Relaxed structures: Fd-3m La2Sn2O7(100) on P-4m2 Si3Ge(110) [diamond structure (100)]

1 cell of La2Sn2O7(100) on 2 of Si3Ge(110), with [011] along [1-1-1]; the film is strained by +2.7% and +2.2% in the plane and −2.0% along its normal. The learned potential PET-MAD placed the film on the substrate, for up to three pairs of terminations. DFT then relaxed up to 6 Å on each side of the interface, with the rest of the substrate held and the rest of the film rigid, and the same atoms of each slab alone.

The interface (18 Ge, 8 H, 14 La, 49 O, 54 Si and 14 Sn atoms), relaxed in r2SCAN+rVV10:
157
Lattice="5.4703 5.496 0 -5.4703 5.496 0 0 0 57.6" pbc="T T F"
H -0.571 2.248 6.86
H -2.29 6.045 6.866
H 3.181 6.045 6.866
H -0.571 7.744 6.86
Si -1.432 6.9 7.733
Si 4.038 6.9 7.733
H -4.695 4.767 8.112
H 0.775 4.768 8.112
H -3.507 3.562 8.246
H 1.963 3.562 8.246
Ge -0.071 0.074 9.094
Ge -0.071 5.57 9.094
Si -2.695 2.713 9.152
Si -2.695 8.209 9.152
Si 1.348 1.402 10.467
Si -1.345 4.102 10.467
Si 1.348 6.898 10.467
Si -1.345 9.598 10.467
Si 0.007 2.755 11.846
Ge -2.741 5.493 11.83
Ge 2.729 5.493 11.83
Si 0.007 8.251 11.846
Si -1.372 1.408 13.201
Si 1.374 4.09 13.211
Si -1.372 6.904 13.201
Si 1.374 9.586 13.211
Ge 0 0 14.575
Si -2.735 2.748 14.575
Si 2.735 2.748 14.575
Ge 0 5.496 14.575
Si 1.368 1.401 15.942
Si -1.368 4.095 15.942
Si 1.368 6.897 15.942
Si -1.368 9.591 15.942
Si 0 2.748 17.31
Ge -2.735 5.496 17.31
Ge 2.735 5.496 17.31
Si 0 8.244 17.31
Si -1.368 1.401 18.677
Si 1.368 4.095 18.677
Si -1.368 6.897 18.677
Si 1.368 9.591 18.677
Ge 0 0 20.045
Si -2.735 2.748 20.045
Si 2.735 2.748 20.045
Ge 0 5.496 20.045
Si 1.368 1.401 21.413
Si -1.368 4.095 21.413
Si 1.368 6.897 21.413
Si -1.368 9.591 21.413
Si 0 2.748 22.78
Ge -2.735 5.496 22.78
Ge 2.735 5.496 22.78
Si 0 8.244 22.78
Si -1.368 1.401 24.148
Si 1.368 4.095 24.148
Si -1.368 6.897 24.148
Si 1.368 9.591 24.148
Ge 0 0 25.515
Si -2.735 2.748 25.515
Si 2.735 2.748 25.515
Ge 0 5.496 25.515
Si 1.354 1.395 26.826
Si -1.401 4.08 26.937
Si 1.357 6.931 26.87
Si -1.358 9.606 26.933
Si 0.032 2.689 28.225
Ge 2.709 5.566 28.248
Ge -2.884 5.478 28.282
Si 0.024 8.226 28.321
Si 1.403 4.063 29.546
Si -1.485 6.906 29.571
Si -1.384 1.448 29.658
Si 1.223 9.653 29.856
Ge -0.39 5.119 30.75
Si 3.002 3.018 30.927
Si -2.255 3.255 30.93
Ge 4.968 5.398 31.295
Sn 1.208 1.777 32.271
Si -0.579 3.671 32.584
La 0.168 7.838 32.867
Si 3.382 5.359 33.416
O 1.797 5.744 33.676
O 3.851 3.898 34.002
O 4.267 6.51 34.111
O 1.428 9.053 34.144
O -0.69 4.048 34.157
O -3.685 7.107 34.219
O -0.768 6.812 34.681
La -4.895 5.347 35.418
Sn 0.425 5.306 35.447
La -2.321 2.689 35.484
Sn -2.322 8.018 35.466
O 1.778 3.94 36.2
O -0.933 4.469 36.741
O 1.36 6.69 36.656
O -0.96 8.932 36.722
O -0.899 1.209 36.784
O -3.148 6.67 36.763
O -3.664 3.957 37.233
Sn 0.438 8.066 38.043
La 0.425 2.546 38.1
Sn -2.284 5.32 38.093
La 3.22 5.324 38.055
O -0.917 6.696 38.883
O -1.412 3.939 39.344
O 1.816 3.946 39.349
O -0.423 9.45 39.343
O -3.646 6.197 39.353
O 1.812 7.194 39.352
O -0.917 1.199 39.816
Sn -2.284 2.572 40.66
Sn -5.021 5.32 40.661
La 0.451 5.322 40.659
La -2.286 8.069 40.66
O -3.654 3.945 41.505
O -0.911 3.448 41.967
O -4.147 6.686 41.977
O -0.917 6.694 41.971
O 2.312 6.701 41.976
O -0.923 9.941 41.969
O 1.817 3.949 42.436
Sn 0.451 2.573 43.282
La -2.284 5.319 43.283
Sn 3.186 5.321 43.283
La 0.451 8.068 43.282
O -0.917 1.2 44.129
O -3.654 3.945 44.595
O -0.423 3.954 44.589
O 1.824 6.197 44.599
O -3.658 7.194 44.598
O -1.412 9.435 44.591
O -0.917 6.695 45.062
La -2.253 2.544 45.944
Sn 0.463 5.311 45.934
La -5.053 5.35 45.904
Sn -2.301 8.084 45.888
O 1.821 3.944 46.784
O -3.205 6.681 47.13
O -0.905 8.99 47.132
O -0.95 4.41 47.189
O 1.357 6.728 47.19
O -0.901 1.179 47.295
O -3.647 3.941 47.703
Sn -2.304 5.351 48.431
Sn 0.421 8.087 48.43
La 0.606 2.5 48.706
La 3.261 5.169 48.717
O -0.896 6.675 49.037
O -3.449 6.368 49.798
O -0.59 9.232 49.802
O 2.078 3.681 50.013
O -1.469 4.166 49.966
O 1.605 7.244 49.96
O -0.928 1.216 50.261
Sn -2.256 2.548 50.648
La -1.927 7.703 50.819

The strained slab of Fd-3m La2Sn2O7(100) alone (14 La, 49 O and 14 Sn atoms), relaxed in r2SCAN+rVV10:
77
Lattice="5.4703 5.496 0 -5.4703 5.496 0 0 0 30.72" pbc="T T F"
La 0.08 7.709 6.476
O -0.365 4.412 7.094
O -3.198 7.264 7.09
Sn 0.67 2.807 7.165
O 1.516 9.146 7.33
O -0.683 1.447 7.37
O 1.632 6.367 7.544
O -1.256 9.263 7.547
O -0.888 6.733 8.309
La 0.32 10.627 8.648
La 2.984 7.947 8.656
Sn 0.397 5.371 8.854
Sn -2.245 8.021 8.858
O 1.422 3.559 9.092
O -0.984 1.139 10.133
O -0.943 4.395 10.095
O -3.221 6.674 10.093
O 1.333 6.539 10.248
O -1.088 8.964 10.25
O -3.729 3.88 10.564
La 0.371 2.502 11.38
Sn -2.342 5.271 11.393
Sn 0.402 8.033 11.448
La 3.227 5.372 11.547
O -0.957 6.666 12.27
O -1.452 3.909 12.732
O 1.777 3.915 12.737
O -3.685 6.167 12.74
O 1.773 7.164 12.74
O -0.462 9.42 12.731
O -0.956 1.168 13.203
Sn -2.324 2.542 14.048
Sn -5.06 5.29 14.048
La 0.412 5.292 14.047
La -2.325 8.038 14.048
O -3.694 3.915 14.892
O -0.95 3.417 15.355
O -4.187 6.655 15.364
O -0.956 6.664 15.359
O 2.273 6.671 15.364
O -0.963 9.911 15.357
O 1.777 3.918 15.824
Sn 0.412 2.543 16.67
La -2.324 5.289 16.671
Sn 3.147 5.291 16.671
La 0.411 8.037 16.67
O -0.957 1.17 17.516
O -3.693 3.915 17.983
O -0.462 3.924 17.977
O 1.785 6.167 17.986
O -3.697 7.164 17.986
O -1.452 9.405 17.978
O -0.956 6.664 18.45
La -2.292 2.514 19.331
La -5.092 5.32 19.291
Sn 0.423 5.28 19.322
Sn -2.34 8.053 19.276
O 1.782 3.913 20.172
O -3.244 6.65 20.517
O -0.944 8.959 20.519
O -0.989 4.38 20.576
O 1.317 6.698 20.578
O -0.94 1.149 20.683
O -3.686 3.91 21.09
Sn -2.343 5.321 21.819
Sn 0.382 8.056 21.818
La 0.566 2.469 22.094
La 3.221 5.138 22.105
O -0.935 6.644 22.425
O -3.489 6.338 23.186
O -0.629 9.202 23.189
O 1.566 7.214 23.348
O 2.039 3.65 23.4
O -1.508 4.135 23.354
O -0.967 1.186 23.649
Sn -2.295 2.517 24.035
La -1.966 7.673 24.206

The interface (18 Ge, 8 H, 14 La, 49 O, 54 Si and 14 Sn atoms), relaxed in r2SCAN+rVV10:
157
Lattice="5.4703 5.496 0 -5.4703 5.496 0 0 0 60.48" pbc="T T F"
H -0.571 2.248 7.501
H -2.29 6.045 7.507
H 3.181 6.045 7.507
H -0.571 7.744 7.501
Si -1.432 6.9 8.374
Si 4.038 6.9 8.374
H -4.695 4.767 8.753
H 0.775 4.768 8.753
H -3.507 3.562 8.887
H 1.963 3.562 8.887
Ge -0.071 0.074 9.735
Ge -0.071 5.57 9.735
Si -2.695 2.713 9.793
Si -2.695 8.209 9.793
Si 1.348 1.402 11.107
Si -1.345 4.102 11.108
Si 1.348 6.898 11.107
Si -1.345 9.598 11.108
Si 0.007 2.755 12.487
Ge -2.741 5.493 12.472
Ge 2.729 5.493 12.472
Si 0.007 8.251 12.487
Si -1.372 1.408 13.842
Si -1.372 6.904 13.842
Si 1.374 4.09 13.852
Si 1.374 9.586 13.852
Ge 0 0 15.216
Si -2.735 2.748 15.216
Si 2.735 2.748 15.216
Ge 0 5.496 15.216
Si 1.368 1.401 16.583
Si -1.368 4.095 16.583
Si 1.368 6.897 16.583
Si -1.368 9.591 16.583
Si 0 2.748 17.951
Ge -2.735 5.496 17.951
Ge 2.735 5.496 17.951
Si 0 8.244 17.951
Si -1.368 1.401 19.318
Si 1.368 4.095 19.318
Si -1.368 6.897 19.318
Si 1.368 9.591 19.318
Ge 0 0 20.686
Si -2.735 2.748 20.686
Si 2.735 2.748 20.686
Ge 0 5.496 20.686
Si 1.368 1.401 22.054
Si -1.368 4.095 22.054
Si 1.368 6.897 22.054
Si -1.368 9.591 22.054
Si 0 2.748 23.421
Ge -2.735 5.496 23.421
Ge 2.735 5.496 23.421
Si 0 8.244 23.421
Si -1.368 1.401 24.789
Si 1.368 4.095 24.789
Si -1.368 6.897 24.789
Si 1.368 9.591 24.789
Ge 0 0 26.156
Si -2.735 2.748 26.156
Si 2.735 2.748 26.156
Ge 0 5.496 26.156
Si -1.359 4.061 27.517
Si -4.09 6.869 27.532
Si 1.35 6.943 27.53
Si -1.368 9.598 27.566
Si -0.065 2.65 28.896
Ge -2.674 5.48 28.885
Ge 2.657 5.5 28.9
Si 0.04 8.281 28.964
Si 1.278 4.025 30.215
Si -4.071 4.215 30.329
Si -1.353 6.896 30.277
Si 4.04 6.86 30.421
Si 2.623 2.675 31.62
Ge 0.186 5.574 31.674
Si -2.699 2.914 31.785
Si 3.876 4.696 31.76
Ge -5 5.868 31.889
Si -1.194 4.235 32.977
O 1.867 7.785 32.988
Sn 2.425 5.754 33.641
La -0.508 8.001 33.74
O -1.24 4.31 34.589
O 3.061 4.048 34.819
O 3.759 6.793 34.767
O 0.941 6.337 34.939
O 0.664 9.405 34.994
O -1.713 6.992 35.556
La 2.452 8.36 35.959
La 5.077 5.5 36.157
Sn 2.481 2.883 36.345
Sn -0.378 5.585 36.265
O 0.936 4.119 36.995
O -1.748 4.665 37.443
O -3.991 6.938 37.382
O 3.716 6.993 37.542
O 3.765 3.796 37.571
O 0.495 6.918 37.566
O 1.03 9.711 38.024
La -0.393 2.822 38.811
Sn -3.097 5.567 38.805
La 2.37 5.669 38.831
Sn -0.317 8.355 38.831
O -1.716 6.965 39.653
O -2.211 4.209 40.115
O 1.018 4.215 40.12
O -4.444 6.466 40.123
O 1.014 7.464 40.122
O -1.222 9.719 40.114
O 3.755 6.964 40.586
La 2.386 2.842 41.431
La -0.348 5.592 41.43
Sn 5.122 5.59 41.431
Sn 2.388 8.337 41.431
O 1.018 9.711 42.275
O 0.524 1.459 42.747
O -1.71 3.717 42.738
O 3.748 4.714 42.739
O -1.715 6.963 42.742
O 1.513 6.971 42.746
O 1.018 4.218 43.207
Sn -0.348 2.842 44.053
La -3.083 5.589 44.054
Sn 2.388 5.59 44.054
La -0.348 8.337 44.053
O 3.754 6.965 44.899
O 1.014 1.968 45.369
O -1.222 4.223 45.36
O 3.259 4.209 45.361
O 1.026 6.466 45.369
O 1.018 9.711 45.366
O -1.716 6.964 45.832
Sn 2.36 2.846 46.651
Sn -0.339 5.552 46.653
La 5.154 5.694 46.729
La 2.439 8.308 46.662
O 1.018 4.208 47.479
O -3.818 6.775 47.761
O -1.69 4.621 47.91
O 3.649 3.799 48.071
O 3.682 6.951 48.079
O 0.537 6.866 48.166
O 0.93 9.629 48.389
Sn -3.056 5.5 49.144
Sn -0.454 8.328 49.171
La 2.236 5.401 49.34
La -0.764 2.976 49.724
O -1.753 6.972 49.945
O -4.479 6.455 50.283
O -2.457 4.184 50.505
O 1.317 3.775 50.756
O 3.676 6.474 50.949
O -0.721 9.175 51.052
Sn 5.277 5.531 51.593
La -3.045 7.687 51.773
O -4.593 6.372 52.97

The strained slab of Fd-3m La2Sn2O7(100) alone (14 La, 49 O and 14 Sn atoms), relaxed in r2SCAN+rVV10:
77
Lattice="5.4703 5.496 0 -5.4703 5.496 0 0 0 33.6" pbc="T T F"
O 1.185 6.336 6.563
La -0.375 7.678 7.76
Sn 2.243 5.499 7.943
O 2.768 3.654 8.493
O 3.838 6.438 8.597
O 0.748 9.271 8.787
O -0.948 4.16 9.044
O 1.07 6.431 9.251
O -1.656 6.963 9.594
La -2.657 2.946 9.814
La 5.283 5.394 10.207
Sn 2.513 2.812 10.375
Sn -0.356 5.485 10.397
O 1.133 4.113 11.152
O -3.945 6.849 11.383
O 3.842 6.929 11.466
O -1.593 9.268 11.476
O -1.724 4.609 11.629
O 0.412 6.761 11.775
O 1.037 9.685 12.065
La 2.377 5.668 12.822
La -0.378 2.792 12.878
Sn -3.074 5.529 12.89
Sn -0.302 8.321 12.89
O -1.699 6.943 13.71
O -2.194 4.186 14.172
O 1.035 4.193 14.177
O -4.427 6.444 14.181
O 1.031 7.442 14.18
O -1.204 9.697 14.171
O 3.772 6.942 14.644
La 2.403 2.82 15.489
La -0.33 5.57 15.487
Sn 5.139 5.567 15.489
Sn 2.405 8.315 15.488
O 1.035 9.688 16.333
O 0.542 1.437 16.805
O -1.692 3.695 16.795
O 3.766 4.692 16.797
O -1.698 6.941 16.799
O 1.531 6.949 16.804
O 1.035 4.196 17.264
Sn -0.33 2.82 18.11
La -3.065 5.566 18.111
Sn 2.405 5.568 18.111
La -0.331 8.315 18.11
O 3.772 6.943 18.956
O 1.031 1.946 19.426
O -1.204 4.201 19.417
O 3.277 4.186 19.418
O 1.043 6.444 19.427
O 1.035 9.689 19.423
O -1.698 6.942 19.89
Sn 2.377 2.824 20.709
Sn -0.322 5.53 20.71
La 2.456 8.286 20.719
La 5.172 5.671 20.787
O 1.035 4.185 21.536
O -3.8 6.753 21.818
O -1.673 4.599 21.967
O 3.666 3.777 22.128
O 3.699 6.929 22.136
O 0.554 6.844 22.224
O 0.947 9.607 22.446
Sn -3.038 5.478 23.201
Sn -0.437 8.306 23.229
La 2.253 5.379 23.398
La -0.747 2.954 23.781
O -1.736 6.95 24.002
O -4.462 6.432 24.341
O -2.44 4.162 24.562
O 1.334 3.753 24.813
O 3.693 6.451 25.006
O -0.704 9.153 25.109
Sn 5.295 5.509 25.651
La -3.027 7.665 25.83
O -4.576 6.349 27.028

The interface (18 Ge, 8 H, 14 La, 49 O, 54 Si and 14 Sn atoms), relaxed in r2SCAN+rVV10:
157
Lattice="5.4703 5.496 0 -5.4703 5.496 0 0 0 60.48" pbc="T T F"
H -0.571 2.248 7.089
H -2.29 6.045 7.095
H 3.181 6.045 7.095
H -0.571 7.744 7.089
Si -1.432 6.9 7.962
Si 4.038 6.9 7.962
H -4.695 4.767 8.341
H 0.775 4.768 8.341
H -3.507 3.562 8.475
H 1.963 3.562 8.475
Ge -0.071 0.074 9.323
Ge -0.071 5.57 9.323
Si -2.695 2.713 9.381
Si -2.695 8.209 9.381
Si 1.348 1.402 10.696
Si -1.345 4.102 10.696
Si 1.348 6.898 10.696
Si -1.345 9.598 10.696
Si 0.007 2.755 12.076
Ge -2.741 5.493 12.059
Ge 2.729 5.493 12.059
Si 0.007 8.251 12.076
Si -1.372 1.408 13.43
Si 1.374 4.09 13.44
Si -1.372 6.904 13.43
Si 1.374 9.586 13.44
Ge 0 0 14.804
Si -2.735 2.748 14.804
Si 2.735 2.748 14.804
Ge 0 5.496 14.804
Si 1.368 1.401 16.171
Si -1.368 4.095 16.171
Si 1.368 6.897 16.171
Si -1.368 9.591 16.171
Si 0 2.748 17.539
Ge -2.735 5.496 17.539
Ge 2.735 5.496 17.539
Si 0 8.244 17.539
Si -1.368 1.401 18.907
Si 1.368 4.095 18.907
Si -1.368 6.897 18.907
Si 1.368 9.591 18.907
Ge 0 0 20.274
Si -2.735 2.748 20.274
Si 2.735 2.748 20.274
Ge 0 5.496 20.274
Si 1.368 1.401 21.642
Si -1.368 4.095 21.642
Si 1.368 6.897 21.642
Si -1.368 9.591 21.642
Si 0 2.748 23.009
Ge -2.735 5.496 23.009
Ge 2.735 5.496 23.009
Si 0 8.244 23.009
Si -1.368 1.401 24.377
Si 1.368 4.095 24.377
Si -1.368 6.897 24.377
Si 1.368 9.591 24.377
Ge 0 0 25.744
Si -2.735 2.748 25.744
Si 2.735 2.748 25.744
Ge 0 5.496 25.744
Si 1.381 1.387 27.133
Si -1.351 4.064 27.09
Si 1.36 6.924 27.137
Si -1.374 9.601 27.135
Si 0.018 2.767 28.493
Ge -2.711 5.434 28.455
Ge 2.739 5.528 28.517
Si -0.017 8.267 28.524
Si -1.313 6.781 29.815
Si -1.396 1.514 29.916
Si -4.013 4.043 29.906
Si 1.309 4.151 29.935
Si -3.048 7.745 31.072
Ge 0.016 0.021 31.227
Si 2.488 8.014 31.393
Ge 0.147 5.733 31.472
Si 3.525 4.179 31.573
Si -1.068 3.699 32.093
O 2.879 4.929 32.877
O -0.328 2.89 33.292
Sn 4.541 6.105 33.895
La 2.083 2.987 34.103
O 3.32 7.162 35.132
O 0.666 1.193 35.224
O 4.031 4.412 35.156
O 0.864 4.323 35.469
O -2.226 7.387 35.987
La -0.832 3.187 36.387
La 1.886 5.97 36.532
Sn -3.649 6.132 36.779
Sn -0.961 8.829 36.757
O 0.519 10.142 37.497
O -2.225 5.111 37.822
O 0.053 7.409 37.819
O 3.24 7.442 37.944
O 0.905 1.977 37.962
O 3.183 4.248 37.962
O 0.474 4.697 38.447
Sn -0.872 6.037 39.218
La 1.883 8.792 39.218
Sn 1.803 3.354 39.265
La 4.542 6.112 39.28
O -2.267 7.444 40.075
O 0.474 2.446 40.544
O -1.772 4.687 40.537
O 2.709 4.702 40.535
O 0.462 6.945 40.545
O 0.47 10.189 40.542
O 3.203 7.443 41.008
Sn -0.9 3.32 41.853
La -3.635 6.07 41.852
Sn 1.836 6.068 41.853
La -0.898 8.817 41.853
O 0.47 4.693 42.697
O -0.026 1.953 43.168
O -2.273 4.196 43.16
O 3.209 5.193 43.161
O -2.268 7.442 43.164
O 0.963 7.434 43.169
O 0.469 10.192 43.629
La 1.835 3.32 44.475
La -0.9 6.067 44.475
Sn 4.57 6.069 44.476
Sn 1.835 8.817 44.475
O 3.203 7.444 45.321
O 0.462 1.449 45.791
O -2.761 4.702 45.781
O 0.47 4.693 45.788
O 3.698 4.687 45.783
O 0.474 7.942 45.79
O -2.267 7.443 46.254
Sn -0.86 8.855 47.046
La -0.932 3.29 47.145
Sn -3.659 6.047 47.122
La 1.866 6.097 47.068
O 0.473 10.195 47.905
O 3.236 4.238 48.321
O 0.017 7.479 48.323
O 3.178 7.416 48.399
O 0.924 1.909 48.545
O -2.31 5.156 48.543
O 0.383 4.613 48.835
Sn 1.945 3.335 49.564
Sn -0.889 6.185 49.561
La 4.444 5.926 49.893
La 1.7 8.682 49.897
O -2.263 7.451 50.47
O 2.482 4.638 50.939
O 0.419 6.713 50.934
O 0.156 9.871 51.055
O 3.171 7.396 51.236
Sn 1.977 6.216 52.415
La -1.066 8.663 52.53
O 3.19 4.988 53.379
O 0.748 7.44 53.37

The strained slab of Fd-3m La2Sn2O7(100) alone (14 La, 49 O and 14 Sn atoms), relaxed in r2SCAN+rVV10:
77
Lattice="5.4703 5.496 0 -5.4703 5.496 0 0 0 33.6" pbc="T T F"
O 0.17 1.947 6.593
O 3.2 4.996 6.588
La 2.025 3.139 7.426
Sn 4.433 6.205 7.543
O 3.258 7.376 8.736
O 0.795 4.36 8.902
O 0.543 1.202 9.012
O 3.939 4.607 9.002
O -2.278 7.454 9.525
La -0.754 3.172 10.07
La 1.97 5.917 10.074
Sn -3.647 6.176 10.404
Sn -1.006 8.829 10.403
O 0.562 10.096 11.131
O -2.227 5.153 11.43
O 0.013 7.403 11.43
O 0.932 1.975 11.645
O 3.175 4.229 11.644
O 3.233 7.407 11.567
O 0.469 4.694 12.058
Sn -0.872 6.04 12.842
La 1.872 8.781 12.816
Sn 1.8 3.358 12.921
La 4.541 6.097 12.909
O -2.264 7.44 13.71
O 0.477 2.442 14.179
O -1.769 4.683 14.171
O 2.712 4.698 14.17
O 0.465 6.941 14.18
O 0.473 10.185 14.176
O 3.206 7.438 14.643
Sn -0.897 3.316 15.488
La -3.632 6.066 15.486
Sn 1.839 6.064 15.488
La -0.895 8.812 15.488
O 0.473 4.689 16.332
O -0.023 1.949 16.803
O -2.27 4.191 16.794
O 3.212 5.189 16.796
O -2.264 7.438 16.799
O 0.966 7.429 16.804
O 0.472 10.188 17.264
La 1.839 3.315 18.109
La -0.897 6.063 18.11
Sn 4.573 6.065 18.11
Sn 1.838 8.813 18.109
O 3.206 7.44 18.956
O 0.465 1.445 19.426
O -2.758 4.698 19.416
O 0.473 4.689 19.422
O 3.701 4.683 19.418
O 0.477 7.938 19.425
O -2.264 7.438 19.889
La 1.869 6.093 20.703
Sn -0.857 8.851 20.681
La -0.929 3.286 20.779
Sn -3.656 6.042 20.757
O 0.476 10.19 21.54
O 3.239 4.234 21.955
O 3.181 7.411 22.033
O 0.02 7.475 21.958
O 0.927 1.904 22.18
O -2.306 5.152 22.178
O 0.386 4.609 22.47
Sn 1.948 3.331 23.198
Sn -0.885 6.181 23.196
La 4.448 5.921 23.528
La 1.703 8.678 23.532
O -2.259 7.447 24.105
O 2.485 4.634 24.573
O 0.422 6.709 24.568
O 0.159 9.867 24.69
O 3.174 7.391 24.871
Sn 1.98 6.211 26.049
La -1.063 8.659 26.165
O 3.193 4.983 27.014
O 0.751 7.436 27.005
